Relaxed surfaces of Zr6N (P-31m)

Miller indices refer to the conventional cell with roughly a = 5.7 Å, c = 5.2 Å. A slab's termination, or an adsorbate's site, needn't be the most stable one. Unless it was free, the lattice is the bulk crystal's, which may come from another functional.

A (11-21) slab with F added as an adsorbate (FN8Zr48), relaxed in r2SCAN with the first 29 atoms held:
57
Lattice="7.6896 0 0 -2.7658 15.1285 0 0 0 24.9678" pbc="T T F"
Zr 3.653 1.334 7.377
Zr 5.75 3.733 7.437
Zr 0.228 6.255 7.405
Zr 2.422 8.732 7.427
Zr 4.354 11.205 7.366
Zr -1.346 13.935 7.433
Zr 1.248 11.584 7.723
Zr 3.163 14.061 7.655
Zr 0.755 1.927 7.772
Zr -0.817 9.087 7.847
Zr 2.801 4.265 7.888
Zr 4.917 6.686 7.944
N 7.531 0.113 8.281
N 2.839 10.409 8.761
N 4.288 2.883 8.87
Zr 5.869 1.469 9.548
Zr 0.789 14.14 9.636
Zr -1.18 11.72 9.677
Zr 0.223 4.215 9.758
Zr 2.287 6.641 9.812
Zr 4.427 9.177 9.77
Zr 1.245 9.641 10.149
Zr 3.253 12.137 10.118
Zr 2.711 2.129 10.264
Zr 4.778 4.531 10.301
Zr -0.798 7.111 10.317
Zr -2.222 14.662 10.257
N -0.691 13.361 11.193
N 0.747 5.826 11.274
Zr 0.116 1.941 12.194
Zr 2.28 4.522 12.209
Zr 0.843 12.069 12.179
Zr 2.968 14.661 12.178
Zr 4.487 7.052 12.343
Zr -1.173 9.544 12.341
Zr 3.312 10.018 12.691
Zr -2.232 12.561 12.673
Zr -0.163 15.004 12.678
Zr -0.734 5.049 12.82
Zr 1.231 7.463 12.79
Zr 4.651 2.602 12.913
N 6.232 1.193 13.591
N 4.889 8.785 13.707
N 2.977 3.946 14.186
Zr 2.839 12.529 14.521
Zr -2.727 14.943 14.564
Zr 2.08 2.122 14.693
Zr -1.2 7.561 14.718
Zr 0.901 10.085 14.67
Zr 4.581 5.118 14.806
Zr 1.399 5.251 15.029
Zr 5.323 10.448 15.044
Zr 4.794 0.37 15.056
Zr 6.872 2.749 15.075
Zr 3.379 7.981 15.102
Zr -0.181 13.035 15.07
F -0.612 11.203 16.141

A (11-21) slab with F added as an adsorbate (FN8Zr48), relaxed in r2SCAN with the first 29 atoms held:
57
Lattice="7.6896 0 0 -2.7658 15.1285 0 0 0 24.9678" pbc="T T F"
Zr 3.653 1.334 7.377
Zr 5.75 3.733 7.437
Zr 0.228 6.255 7.405
Zr 2.422 8.732 7.427
Zr 4.354 11.205 7.366
Zr -1.346 13.935 7.433
Zr 1.248 11.584 7.723
Zr 3.163 14.061 7.655
Zr 0.755 1.927 7.772
Zr -0.817 9.087 7.847
Zr 2.801 4.265 7.888
Zr 4.917 6.686 7.944
N 7.531 0.113 8.281
N 2.839 10.409 8.761
N 4.288 2.883 8.87
Zr 5.869 1.469 9.548
Zr 0.789 14.14 9.636
Zr -1.18 11.72 9.677
Zr 0.223 4.215 9.758
Zr 2.287 6.641 9.812
Zr 4.427 9.177 9.77
Zr 1.245 9.641 10.149
Zr 3.253 12.137 10.118
Zr 2.711 2.129 10.264
Zr 4.778 4.531 10.301
Zr -0.798 7.111 10.317
Zr -2.222 14.662 10.257
N -0.691 13.361 11.193
N 0.747 5.826 11.274
Zr 0.103 1.952 12.224
Zr 2.282 4.524 12.214
Zr 0.853 12.08 12.157
Zr 2.979 14.663 12.158
Zr -1.203 9.542 12.31
Zr 4.479 7.039 12.367
Zr 3.317 10.008 12.696
Zr -2.232 12.542 12.655
Zr -0.177 14.981 12.701
Zr -0.727 5.043 12.825
Zr 1.235 7.477 12.774
Zr 4.654 2.603 12.92
N 6.232 1.172 13.604
N 4.894 8.766 13.716
N 3.005 3.965 14.206
Zr 2.834 12.492 14.529
Zr 0.863 10.088 14.608
Zr 4.95 14.954 14.594
Zr 2.059 2.151 14.696
Zr -1.183 7.633 14.748
Zr 4.734 0.283 14.983
Zr 4.603 5.052 14.998
Zr 1.434 5.307 15.006
Zr 5.324 10.45 15.039
Zr 3.373 7.984 15.108
Zr -0.176 12.923 15.065
Zr 6.737 2.739 15.152
F 5.707 4.051 16.53
